Relaxed structures from a DFT study of a vacancy of S beside a vacancy of S in the same plane in free-standing monolayer MoSSe (Janus 2H)

They can include metastable forms and reference structures, such as a clean host or a free molecule. Learned potentials proposed many of the starting structures, and made any amorphous part.

A slab (Mo36S34Se36, charge -2, net moment 2 μB), relaxed in r2SCAN+rVV10:
106
Lattice="19.4219 0 0 -9.7109 16.8198 0 0 0 19" pbc="T T F"
Se -0.015 1.836 7.78
Se -1.654 4.674 7.779
Se 1.645 4.686 7.795
Se 3.248 1.863 7.871
Se 16.246 1.903 7.912
Se 14.534 4.667 7.895
Se -3.256 7.51 7.863
Se 0.002 7.486 7.87
Se -1.61 10.297 7.94
Se -8.071 15.849 7.863
Se -4.834 15.882 7.94
Se 8.073 15.858 7.895
Se 6.484 1.872 7.973
Se 9.721 1.873 8.006
Se 12.97 1.874 7.986
Se 4.851 4.673 7.97
Se 8.084 4.67 8.013
Se 11.316 4.667 7.995
Se 3.237 7.469 7.97
Se 6.462 7.467 8.014
Se 9.695 7.466 8.011
Se 12.93 7.474 7.966
Se -4.861 10.289 7.953
Se 1.627 10.284 7.972
Se 4.85 10.271 8.013
Se 8.078 10.267 8.011
Se 11.319 10.272 7.987
Se -6.467 13.071 7.954
Se -3.222 13.089 7.963
Se 0.017 13.095 7.985
Se 3.246 13.087 8.006
Se 6.464 13.071 7.995
Se 9.702 13.066 7.966
Se -1.598 15.893 7.985
Se 1.638 15.895 8.004
Se 4.873 15.9 7.986
Mo 1.518 2.838 9.446
Mo -0.019 5.501 9.445
Mo 0.013 0 9.489
Mo -1.471 2.887 9.479
Mo -3.23 5.616 9.489
Mo 3.212 0.001 9.58
Mo 16.247 0.038 9.623
Mo 4.823 2.795 9.626
Mo 14.632 2.836 9.622
Mo 3.178 5.571 9.619
Mo 12.965 5.603 9.647
Mo -4.845 8.406 9.621
Mo -1.629 8.386 9.58
Mo 1.596 8.384 9.626
Mo -3.232 11.212 9.641
Mo -8.089 14.026 9.621
Mo -4.853 14.019 9.641
Mo 8.099 14.031 9.647
Mo 6.471 0.001 9.655
Mo 9.722 0.003 9.689
Mo 12.978 0.016 9.684
Mo 8.085 2.796 9.689
Mo 11.352 2.805 9.686
Mo 6.448 5.594 9.692
Mo 9.709 5.599 9.699
Mo 4.832 8.392 9.692
Mo 8.081 8.402 9.704
Mo 11.33 8.406 9.678
Mo -6.469 11.215 9.656
Mo 0 11.209 9.655
Mo 3.228 11.209 9.689
Mo 6.467 11.214 9.699
Mo 9.709 11.214 9.678
Mo -1.613 14.018 9.667
Mo 1.627 14.023 9.689
Mo 4.87 14.033 9.686
S 3.074 1.89 11.051
S 16.417 2.002 11.073
S 1.392 4.54 11.1
S 14.682 4.691 11.12
S -0.062 7.322 11.051
S -3.194 7.404 11.096
S -1.621 10.234 11.142
S -4.895 15.904 11.142
S -8.131 15.957 11.096
S 8.168 15.974 11.12
S 6.426 1.862 11.181
S 9.722 1.871 11.21
S 13.025 1.898 11.182
S 4.778 4.64 11.171
S 8.075 4.66 11.216
S 11.364 4.674 11.203
S 3.171 7.423 11.171
S 6.447 7.458 11.221
S 9.718 7.472 11.217
S 12.982 7.47 11.169
S 1.59 10.239 11.181
S -4.839 10.264 11.163
S 4.837 10.268 11.216
S 8.094 10.284 11.216
S 11.342 10.285 11.193
S -6.477 13.102 11.163
S -3.242 13.078 11.172
S -0.003 13.072 11.192
S 3.245 13.089 11.21
S 6.494 13.109 11.202
S 9.724 13.112 11.169
S -1.628 15.886 11.192
S 1.641 15.897 11.208
S 4.921 15.936 11.182

A slab (Mo36S34Se36, charge -2), relaxed in r2SCAN+rVV10:
106
Lattice="19.4219 0 0 -9.7109 16.8198 0 0 0 19" pbc="T T F"
Se -0.001 1.791 7.734
Se -1.686 4.707 7.735
Se 3.269 1.855 7.862
Se 16.29 1.928 7.939
Se 1.563 4.638 7.888
Se 14.533 4.688 7.914
Se -3.28 7.529 7.855
Se 0.005 7.508 7.862
Se -1.605 10.325 7.934
Se -8.066 15.82 7.855
Se 8.09 15.846 7.914
Se -4.807 15.872 7.934
Se 6.487 1.88 7.999
Se 9.731 1.884 8.032
Se 12.992 1.891 8.007
Se 4.803 4.67 8.025
Se 11.307 4.675 8.024
Se 3.21 7.429 8.025
Se 9.677 7.463 8.049
Se 12.914 7.478 7.984
Se -4.866 10.297 7.959
Se 1.636 10.282 7.999
Se 8.066 10.254 8.049
Se 11.31 10.266 8.009
Se 9.698 13.05 7.984
Se -6.463 13.062 7.959
Se -3.209 13.097 7.962
Se 0.037 13.107 7.995
Se 3.262 13.09 8.032
Se 6.467 13.059 8.023
Se -1.577 15.903 7.995
Se 1.662 15.909 8.026
Se 4.898 15.911 8.007
Se 8.062 4.673 8.053
Se 6.438 7.453 8.066
Se 4.842 10.249 8.053
Mo -1.355 2.952 9.431
Mo 0.075 0.004 9.478
Mo 1.527 2.627 9.481
Mo -0.196 5.613 9.481
Mo -3.195 5.668 9.478
Mo 16.285 0.045 9.633
Mo 14.657 2.865 9.633
Mo -4.85 8.418 9.629
Mo -1.633 8.411 9.566
Mo -3.231 11.221 9.641
Mo -8.081 14.016 9.629
Mo -4.844 14.016 9.641
Mo -6.479 16.804 9.566
Mo 9.737 0.01 9.707
Mo 13.005 0.032 9.706
Mo 4.81 2.774 9.658
Mo 8.088 2.795 9.72
Mo 11.367 2.813 9.711
Mo 3.119 5.537 9.672
Mo 6.42 5.579 9.741
Mo 9.699 5.597 9.735
Mo 12.96 5.619 9.667
Mo 1.572 8.383 9.658
Mo 4.806 8.375 9.741
Mo 8.067 8.394 9.747
Mo 11.324 8.408 9.705
Mo -6.468 11.215 9.668
Mo 0.001 11.22 9.665
Mo 3.229 11.211 9.72
Mo 6.461 11.206 9.735
Mo 9.708 11.208 9.705
Mo -1.602 14.025 9.672
Mo 1.642 14.032 9.707
Mo 4.883 14.042 9.71
Mo 8.11 14.02 9.667
Mo -3.229 16.816 9.665
S 16.508 2.054 11.032
S 1.217 4.439 11.036
S 3.1 1.819 11.103
S 14.713 4.727 11.115
S -3.179 7.43 11.105
S -0.111 7.379 11.103
S -1.625 10.248 11.143
S -4.884 15.893 11.143
S -8.102 15.957 11.104
S 8.215 15.983 11.115
S 6.43 1.849 11.203
S 9.736 1.873 11.234
S 13.059 1.917 11.199
S 4.736 4.615 11.215
S 11.369 4.677 11.23
S 3.129 7.399 11.215
S 12.984 7.481 11.191
S 1.58 10.248 11.202
S -4.832 10.273 11.171
S 11.347 10.288 11.215
S -6.467 13.104 11.171
S -3.234 13.082 11.173
S 0.003 13.081 11.203
S 3.254 13.099 11.233
S 6.499 13.112 11.23
S 9.735 13.109 11.191
S -1.617 15.886 11.203
S 1.662 15.909 11.225
S 4.954 15.955 11.199
S 8.065 4.652 11.254
S 6.428 7.448 11.266
S 9.714 7.471 11.251
S 4.825 10.263 11.254
S 8.091 10.282 11.251

A slab (Mo36S34Se36, charge -2, net moment 4 μB), relaxed in r2SCAN+rVV10:
106
Lattice="19.4219 0 0 -9.7109 16.8198 0 0 0 19" pbc="T T F"
Se 16.149 1.851 7.846
Se -1.637 4.696 7.772
Se 0.019 1.852 7.887
Se 3.277 1.862 7.897
Se 1.63 4.714 7.856
Se 14.547 4.668 7.9
Se -3.256 7.519 7.862
Se 0.009 7.479 7.898
Se -1.61 10.304 7.949
Se -8.055 15.844 7.884
Se 8.062 15.846 7.894
Se 6.488 1.873 7.992
Se 9.713 1.871 8.011
Se 12.941 1.866 7.979
Se 4.851 4.677 7.992
Se 8.086 4.672 8.02
Se 11.32 4.668 7.994
Se 3.24 7.48 7.986
Se 6.466 7.47 8.022
Se 9.701 7.469 8.015
Se 12.936 7.474 7.969
Se -4.859 10.292 7.961
Se 1.623 10.283 7.984
Se 4.849 10.272 8.018
Se 8.082 10.268 8.014
Se 11.323 10.272 7.991
Se -6.462 13.069 7.966
Se -3.225 13.092 7.974
Se 0.01 13.093 7.993
Se 3.236 13.081 8.009
Se 6.458 13.065 7.995
Se 9.705 13.066 7.976
Se -4.838 15.885 7.968
Se -1.606 15.891 7.996
Se 1.621 15.887 8.004
Se 4.851 15.882 7.986
Mo 17.773 2.844 9.421
Mo 1.638 2.854 9.516
Mo -0.055 5.555 9.51
Mo -3.192 5.654 9.491
Mo 9.719 16.756 9.518
Mo 3.221 0.005 9.618
Mo 16.218 0.032 9.62
Mo 14.611 2.804 9.613
Mo 3.19 5.601 9.647
Mo 12.97 5.604 9.644
Mo -4.84 8.409 9.627
Mo -1.628 8.394 9.589
Mo 1.596 8.395 9.648
Mo -8.081 14.02 9.637
Mo 6.476 0 9.675
Mo 9.716 0 9.696
Mo 12.956 0.008 9.68
Mo 4.839 2.79 9.657
Mo 8.091 2.799 9.701
Mo 11.343 2.805 9.688
Mo 6.456 5.599 9.703
Mo 9.716 5.601 9.702
Mo 4.839 8.401 9.702
Mo 8.086 8.404 9.709
Mo 11.337 8.407 9.682
Mo -6.468 11.211 9.666
Mo -3.233 11.214 9.651
Mo -0.003 11.212 9.666
Mo 3.225 11.209 9.697
Mo 6.468 11.212 9.702
Mo 9.712 11.212 9.683
Mo -4.851 14.015 9.658
Mo -1.616 14.018 9.679
Mo 1.62 14.02 9.695
Mo 4.859 14.022 9.688
Mo 8.086 14.026 9.651
S 3.144 1.881 11.121
S 16.333 1.967 11.102
S 1.455 4.605 11.115
S 14.701 4.689 11.091
S -3.185 7.416 11.113
S -0.073 7.366 11.099
S -8.126 15.93 11.123
S 8.136 15.95 11.128
S 6.448 1.863 11.201
S 9.723 1.87 11.217
S 13.006 1.891 11.18
S 4.796 4.653 11.187
S 8.086 4.666 11.224
S 11.372 4.675 11.203
S 3.186 7.45 11.191
S 6.456 7.466 11.228
S 9.724 7.473 11.22
S 12.988 7.465 11.172
S -1.623 10.24 11.154
S -4.838 10.262 11.173
S 1.589 10.25 11.196
S 4.84 10.275 11.223
S 8.096 10.285 11.221
S 11.343 10.282 11.2
S -6.474 13.091 11.178
S -3.241 13.075 11.187
S -0.006 13.073 11.203
S 3.238 13.087 11.216
S 6.486 13.103 11.205
S 9.718 13.109 11.173
S -4.884 15.896 11.167
S -1.625 15.883 11.207
S 1.633 15.893 11.215
S 4.9 15.924 11.18

A slab (Mo36S34Se36, charge -2, net moment 2 μB), relaxed in HSE06:
106
Lattice="19.289 0 0 -9.6445 16.7047 0 0 0 19" pbc="T T F"
Se -0.017 1.824 7.792
Se -1.643 4.642 7.792
Se 1.64 4.658 7.797
Se 3.228 1.853 7.878
Se 16.135 1.892 7.923
Se 14.432 4.634 7.902
Se 0.005 7.438 7.877
Se -3.232 7.464 7.869
Se -1.597 10.228 7.948
Se -8.011 15.742 7.869
Se 8.014 15.749 7.901
Se -4.8 15.775 7.948
Se 6.442 1.861 7.977
Se 9.656 1.861 8.011
Se 12.881 1.862 7.994
Se 4.822 4.644 7.975
Se 8.03 4.64 8.016
Se 11.239 4.637 8
Se 3.217 7.422 7.975
Se 6.42 7.419 8.016
Se 9.63 7.418 8.014
Se 12.843 7.424 7.972
Se -4.826 10.221 7.959
Se 1.618 10.217 7.977
Se 4.819 10.202 8.015
Se 8.024 10.199 8.014
Se 11.243 10.203 7.99
Se -6.42 12.983 7.959
Se -3.199 13.002 7.969
Se 0.018 13.007 7.991
Se 3.225 13 8.011
Se 6.42 12.983 7.999
Se 9.636 12.978 7.971
Se -1.586 15.785 7.991
Se 1.626 15.788 8.01
Se 4.838 15.792 7.993
Mo 1.512 2.827 9.44
Mo -0.01 5.464 9.439
Mo -1.46 2.87 9.481
Mo -3.215 5.582 9.491
Mo -9.633 16.697 9.491
Mo 3.192 0.004 9.58
Mo 16.134 0.037 9.623
Mo 4.794 2.78 9.623
Mo 14.529 2.817 9.623
Mo 3.16 5.537 9.615
Mo 12.875 5.566 9.645
Mo -1.615 8.33 9.58
Mo 1.59 8.331 9.622
Mo -4.811 8.352 9.618
Mo -3.21 11.137 9.638
Mo -8.032 13.93 9.618
Mo -4.818 13.925 9.639
Mo 8.043 13.934 9.643
Mo 6.428 0.003 9.653
Mo 9.656 0.005 9.686
Mo 12.888 0.016 9.682
Mo 8.031 2.78 9.685
Mo 11.273 2.788 9.684
Mo 6.407 5.559 9.687
Mo 9.643 5.564 9.695
Mo 4.803 8.337 9.687
Mo 8.028 8.347 9.698
Mo 11.253 8.351 9.674
Mo -6.424 11.139 9.652
Mo 0.003 11.134 9.652
Mo 3.208 11.133 9.684
Mo 6.425 11.137 9.693
Mo 9.644 11.138 9.673
Mo -1.601 13.924 9.665
Mo 1.617 13.928 9.686
Mo 4.837 13.937 9.683
S 3.054 1.883 11.04
S -0.056 7.272 11.039
S 16.3 1.986 11.065
S 1.393 4.517 11.089
S 14.575 4.661 11.115
S -3.173 7.36 11.088
S -1.608 10.166 11.133
S -8.071 15.845 11.089
S -4.859 15.798 11.133
S 8.11 15.858 11.113
S 6.384 1.853 11.17
S 9.655 1.861 11.2
S 12.933 1.886 11.174
S 4.749 4.611 11.159
S 8.021 4.631 11.204
S 11.285 4.645 11.192
S 3.153 7.376 11.159
S 6.406 7.411 11.208
S 9.652 7.424 11.204
S 12.893 7.421 11.159
S -4.806 10.196 11.153
S 1.582 10.171 11.17
S 4.806 10.199 11.203
S 8.04 10.216 11.204
S 11.265 10.216 11.182
S -6.432 13.013 11.153
S -3.219 12.99 11.163
S -0.002 12.983 11.182
S 3.224 12.999 11.199
S 6.451 13.018 11.191
S 9.659 13.024 11.158
S -1.616 15.779 11.182
S 1.629 15.789 11.199
S 4.885 15.825 11.173

A slab (Mo36S34Se36, charge -2), relaxed in HSE06:
106
Lattice="19.289 0 0 -9.6445 16.7047 0 0 0 19" pbc="T T F"
Se 0 1.777 7.744
Se -1.676 4.68 7.745
Se 3.248 1.844 7.867
Se 16.182 1.919 7.945
Se 1.542 4.602 7.906
Se 14.433 4.659 7.922
Se -3.26 7.48 7.863
Se 0.006 7.459 7.867
Se -1.594 10.259 7.938
Se -8.011 15.709 7.862
Se 8.037 15.738 7.922
Se -4.772 15.762 7.938
Se 6.442 1.87 8.005
Se 9.665 1.874 8.037
Se 12.905 1.881 8.013
Se 4.767 4.64 8.033
Se 11.229 4.645 8.028
Se 3.187 7.376 8.033
Se 12.825 7.429 7.992
Se -4.834 10.227 7.966
Se 1.626 10.212 8.006
Se 11.232 10.197 8.015
Se -6.419 12.973 7.966
Se -3.187 13.008 7.967
Se 0.038 13.019 8
Se 3.241 13.001 8.037
Se 6.423 12.97 8.029
Se 9.632 12.96 7.992
Se -1.565 15.796 8
Se 1.652 15.802 8.032
Se 4.867 15.804 8.013
Se 8.005 4.644 8.058
Se 6.393 7.403 8.071
Se 9.61 7.414 8.054
Se 4.81 10.179 8.058
Se 8.011 10.184 8.054
Mo -1.342 2.937 9.428
Mo 0.08 0.005 9.479
Mo 1.526 2.593 9.482
Mo -3.171 5.635 9.48
Mo -0.205 5.592 9.482
Mo 16.178 0.045 9.631
Mo 14.557 2.851 9.631
Mo -4.818 8.362 9.629
Mo -1.622 8.359 9.562
Mo -3.209 11.147 9.638
Mo -8.026 13.919 9.629
Mo -4.81 13.92 9.638
Mo -6.431 16.688 9.562
Mo 9.672 0.012 9.703
Mo 12.918 0.034 9.703
Mo 4.777 2.756 9.658
Mo 8.033 2.778 9.716
Mo 11.289 2.796 9.707
Mo 3.098 5.5 9.674
Mo 6.375 5.543 9.738
Mo 9.632 5.561 9.731
Mo 12.87 5.583 9.665
Mo 1.561 8.327 9.658
Mo 4.773 8.318 9.738
Mo 8.011 8.337 9.743
Mo 11.245 8.352 9.703
Mo -6.425 11.139 9.667
Mo 0.002 11.145 9.661
Mo 3.208 11.135 9.717
Mo 6.417 11.129 9.732
Mo 9.641 11.131 9.703
Mo -1.59 13.931 9.668
Mo 1.632 13.938 9.704
Mo 4.852 13.946 9.707
Mo 8.055 13.922 9.665
Mo -3.206 16.702 9.661
S 16.395 2.041 11.02
S 1.216 4.413 11.018
S 3.083 1.798 11.101
S 14.611 4.7 11.107
S -0.116 7.339 11.101
S -3.154 7.384 11.099
S -1.615 10.181 11.133
S -8.041 15.849 11.098
S -4.85 15.784 11.132
S 8.162 15.872 11.107
S 6.387 1.837 11.192
S 9.67 1.862 11.222
S 12.97 1.908 11.189
S 4.705 4.584 11.206
S 8.009 4.622 11.243
S 11.29 4.647 11.22
S 3.108 7.351 11.207
S 9.646 7.421 11.241
S 12.894 7.431 11.183
S -4.799 10.204 11.162
S 1.569 10.181 11.192
S 4.793 10.193 11.244
S 8.035 10.212 11.241
S 11.269 10.218 11.207
S -6.421 13.015 11.162
S -3.211 12.994 11.162
S 0.004 12.993 11.191
S 3.233 13.011 11.222
S 6.455 13.022 11.22
S 9.668 13.019 11.183
S -1.605 15.779 11.191
S 1.652 15.803 11.213
S 4.923 15.847 11.189
S 6.384 7.398 11.256

A slab (Mo36S34Se36), relaxed in r2SCAN+rVV10:
106
Lattice="19.4219 0 0 -9.7109 16.8198 0 0 0 19" pbc="T T F"
Se 4.852 10.273 7.743
Se 8.097 10.278 7.741
Se -6.477 13.083 7.749
Se 3.235 13.08 7.744
Se 6.48 13.093 7.731
Se 9.715 13.092 7.735
Se -8.13 15.923 7.721
Se 4.869 15.917 7.744
Se 8.111 15.922 7.707
Se 3.186 1.911 7.754
Se 6.461 1.877 7.763
Se 9.726 1.875 7.771
Se 12.995 1.902 7.798
Se -0.069 1.978 7.762
Se 16.24 2.008 7.775
Se 1.529 4.663 7.804
Se 4.834 4.668 7.762
Se 8.099 4.669 7.762
Se 11.367 4.67 7.78
Se 14.681 4.67 7.837
Se -3.177 7.358 7.839
Se -0.061 7.357 7.821
Se 3.218 7.458 7.762
Se 6.472 7.469 7.751
Se 9.724 7.468 7.757
Se 12.977 7.456 7.779
Se -4.837 10.242 7.774
Se -1.621 10.217 7.798
Se 1.6 10.243 7.764
Se 11.341 10.272 7.752
Se -3.238 13.064 7.763
Se -0.005 13.064 7.761
Se -4.869 15.894 7.751
Se -1.62 15.886 7.761
Se 1.628 15.896 7.76
Mo 3.198 0.026 9.421
Mo 6.462 0.003 9.445
Mo 16.227 0.038 9.415
Mo -0.025 0.073 9.388
Mo 1.555 2.792 9.449
Mo 6.469 5.603 9.446
Mo 4.851 8.405 9.44
Mo 8.096 8.411 9.437
Mo -6.47 11.211 9.445
Mo 3.235 11.205 9.435
Mo 6.477 11.221 9.426
Mo 9.714 11.221 9.431
Mo -8.105 14.041 9.424
Mo -4.865 14.02 9.44
Mo -1.621 14.011 9.448
Mo 1.622 14.014 9.44
Mo 4.867 14.028 9.423
Mo 8.101 14.042 9.416
Mo 9.714 0 9.452
Mo 12.967 0.008 9.452
Mo -1.606 2.84 9.507
Mo 4.831 2.809 9.453
Mo 8.09 2.803 9.453
Mo 11.346 2.806 9.471
Mo 14.616 2.821 9.517
Mo 3.222 5.598 9.459
Mo 9.722 5.604 9.453
Mo 12.976 5.602 9.483
Mo -4.839 8.38 9.479
Mo -1.615 8.355 9.519
Mo 1.608 8.375 9.464
Mo 11.339 8.406 9.45
Mo -3.237 11.197 9.464
Mo -0.001 11.195 9.458
Mo -3.159 5.535 9.583
Mo -0.064 5.537 9.56
S 6.487 13.101 10.943
S 9.707 13.101 10.946
S 4.897 15.896 10.945
S 8.129 15.948 10.927
S -8.146 15.957 10.927
S 16.298 1.831 11.006
S 3.16 1.866 10.958
S 6.458 1.868 10.97
S 9.71 1.866 10.979
S 12.965 1.86 10.997
S 1.607 4.639 10.993
S 4.851 4.673 10.975
S 8.092 4.674 10.971
S 11.335 4.675 10.99
S -3.246 7.436 11.044
S 0.023 7.434 11.031
S 3.239 7.47 10.975
S 6.474 7.479 10.962
S 9.711 7.48 10.968
S 12.947 7.476 10.99
S -4.861 10.273 10.982
S -1.616 10.27 10.995
S 1.626 10.265 10.969
S 4.861 10.284 10.954
S 8.093 10.289 10.953
S 11.327 10.287 10.963
S -6.491 13.099 10.957
S -3.247 13.085 10.968
S 0.004 13.079 10.967
S 3.251 13.084 10.95
S -4.888 15.898 10.951
S -1.626 15.885 10.967
S 1.63 15.881 10.966
S 14.58 4.681 11.051
Se -1.573 4.576 11.293

A slab (Mo36S34Se36), relaxed in HSE06:
106
Lattice="19.289 0 0 -9.6445 16.7047 0 0 0 19" pbc="T T F"
Se 6.435 13.002 7.741
Se 9.648 13.001 7.745
Se -8.077 15.813 7.733
Se 8.058 15.812 7.717
Se 3.162 1.899 7.767
Se 6.416 1.864 7.777
Se 9.659 1.863 7.786
Se 12.907 1.89 7.811
Se -0.068 1.962 7.773
Se 16.131 1.997 7.785
Se 1.52 4.628 7.815
Se 4.8 4.635 7.774
Se 8.043 4.637 7.775
Se 11.288 4.637 7.792
Se 14.577 4.637 7.848
Se -3.158 7.309 7.848
Se -0.061 7.309 7.829
Se 3.196 7.406 7.771
Se 6.427 7.417 7.762
Se 9.657 7.416 7.768
Se 12.886 7.405 7.789
Se -1.611 10.148 7.809
Se -4.805 10.173 7.785
Se 1.588 10.173 7.774
Se 4.818 10.202 7.754
Se 8.041 10.206 7.752
Se 11.263 10.201 7.762
Se -6.432 12.992 7.76
Se -3.216 12.975 7.776
Se -0.005 12.975 7.773
Se 3.212 12.991 7.755
Se -4.836 15.785 7.763
Se -1.609 15.777 7.775
Se 1.616 15.787 7.773
Se 4.836 15.809 7.754
Mo 3.175 0.026 9.425
Mo 16.118 0.039 9.417
Mo -0.027 0.071 9.39
Mo 6.423 5.565 9.45
Mo 4.817 8.347 9.442
Mo 8.039 8.353 9.44
Mo -6.428 11.134 9.447
Mo 3.213 11.128 9.437
Mo 6.433 11.144 9.428
Mo 9.646 11.144 9.432
Mo -8.051 13.944 9.427
Mo -4.833 13.924 9.444
Mo 1.611 13.918 9.443
Mo 4.835 13.932 9.425
Mo 8.045 13.944 9.418
Mo 6.417 0.004 9.45
Mo 9.648 0.001 9.457
Mo 12.879 0.008 9.456
Mo -1.594 2.819 9.51
Mo 1.543 2.772 9.453
Mo 4.797 2.79 9.458
Mo 8.034 2.784 9.459
Mo 11.268 2.787 9.476
Mo 14.518 2.802 9.521
Mo 3.2 5.56 9.462
Mo 9.654 5.566 9.457
Mo 12.886 5.565 9.486
Mo -1.604 8.298 9.52
Mo 1.597 8.317 9.465
Mo 11.259 8.349 9.453
Mo 14.481 8.323 9.482
Mo -3.215 11.12 9.467
Mo -0.001 11.118 9.461
Mo -1.61 13.915 9.452
Mo -3.142 5.499 9.584
Mo -0.066 5.5 9.558
S 4.828 10.213 10.949
S 8.037 10.218 10.947
S 3.23 12.993 10.945
S 6.443 13.01 10.937
S 9.64 13.01 10.941
S -8.092 15.846 10.923
S -4.856 15.788 10.948
S 4.866 15.786 10.94
S 8.07 15.837 10.922
S 12.877 1.846 10.995
S 16.192 1.816 11.005
S 3.138 1.853 10.957
S 6.412 1.856 10.969
S 9.643 1.854 10.977
S 1.592 4.61 10.988
S 4.816 4.642 10.972
S 8.036 4.643 10.968
S 11.256 4.644 10.987
S 14.48 4.652 11.048
S -3.226 7.384 11.04
S 0.023 7.38 11.024
S 3.217 7.419 10.97
S 6.429 7.428 10.957
S 9.643 7.429 10.964
S 12.857 7.426 10.986
S -4.829 10.203 10.977
S -1.606 10.199 10.991
S 1.616 10.194 10.964
S 11.248 10.216 10.958
S -6.448 13.007 10.952
S -3.225 12.994 10.965
S 0.004 12.989 10.963
S -1.615 15.776 10.965
S 1.619 15.772 10.963
Se -1.565 4.547 11.283

A slab (Mo36S34Se36, charge +1, net moment 1 μB), relaxed in rev-vdW-DF2:
106
Lattice="19.416 0 0 -9.708 16.8147 0 0 0 19" pbc="T T F"
Se -0.016 1.842 7.778
Se 16.216 1.889 7.847
Se -1.649 4.669 7.783
Se 1.621 4.673 7.837
Se 3.24 1.882 7.854
Se 6.475 1.882 7.939
Se 12.962 1.882 7.942
Se 14.557 4.69 7.89
Se -3.262 7.472 7.867
Se 0.014 7.47 7.855
Se 12.928 7.473 7.946
Se -4.864 10.276 7.927
Se -1.614 10.284 7.908
Se 1.631 10.272 7.94
Se -6.476 13.07 7.926
Se -3.231 13.081 7.922
Se 0.015 13.085 7.935
Se 9.7 13.065 7.945
Se -8.104 15.859 7.866
Se -4.845 15.88 7.907
Se -1.605 15.89 7.935
Se 1.637 15.891 7.949
Se 4.874 15.888 7.941
Se 8.104 15.867 7.889
Se 9.717 1.881 7.957
Se 4.841 4.682 7.96
Se 8.081 4.678 7.976
Se 11.321 4.678 7.962
Se 3.239 7.456 7.961
Se 6.464 7.469 7.985
Se 9.695 7.471 7.978
Se 4.856 10.264 7.976
Se 8.082 10.266 7.978
Se 11.314 10.269 7.958
Se 3.251 13.079 7.957
Se 6.476 13.07 7.962
Mo 0.013 0.043 9.538
Mo -1.55 2.838 9.46
Mo 1.535 2.774 9.489
Mo -0.064 5.549 9.491
Mo -3.194 5.596 9.54
Mo 3.202 0.018 9.572
Mo 6.464 0.004 9.631
Mo 12.976 0.018 9.65
Mo 16.241 0.044 9.604
Mo 4.821 2.795 9.632
Mo 14.632 2.834 9.605
Mo -4.847 8.401 9.629
Mo -1.62 8.369 9.574
Mo 1.595 8.383 9.633
Mo -6.471 11.21 9.646
Mo -3.234 11.203 9.624
Mo -0.001 11.202 9.631
Mo -8.093 14.022 9.628
Mo -4.859 14.017 9.624
Mo -1.615 14.014 9.634
Mo 9.718 0.006 9.652
Mo 8.086 2.802 9.666
Mo 11.348 2.81 9.661
Mo 3.178 5.571 9.652
Mo 6.452 5.597 9.686
Mo 9.708 5.603 9.683
Mo 12.965 5.605 9.651
Mo 4.837 8.394 9.687
Mo 8.082 8.403 9.692
Mo 11.329 8.405 9.671
Mo 3.234 11.207 9.667
Mo 6.471 11.211 9.683
Mo 9.707 11.213 9.671
Mo 1.628 14.018 9.652
Mo 4.871 14.028 9.661
Mo 8.101 14.031 9.651
S 3.107 1.875 11.087
S 16.374 1.979 11.073
S 1.384 4.535 11.074
S 14.671 4.68 11.125
S -3.19 7.408 11.107
S -0.058 7.359 11.089
S -1.62 10.232 11.138
S -4.892 15.901 11.138
S -8.124 15.954 11.106
S 8.153 15.971 11.124
S 6.44 1.86 11.173
S 9.721 1.868 11.191
S 13.014 1.896 11.165
S 4.798 4.642 11.181
S 8.082 4.659 11.21
S 11.354 4.67 11.196
S 3.183 7.439 11.181
S 6.455 7.463 11.222
S 9.715 7.471 11.215
S 12.969 7.472 11.182
S -4.839 10.268 11.165
S 1.595 10.253 11.173
S 4.84 10.275 11.21
S 8.092 10.282 11.215
S 11.338 10.283 11.196
S -6.471 13.095 11.165
S -3.24 13.076 11.157
S -0.003 13.072 11.17
S 3.242 13.089 11.191
S 6.486 13.103 11.196
S 9.72 13.1 11.182
S -1.625 15.881 11.169
S 1.64 15.893 11.181
S 4.913 15.927 11.165
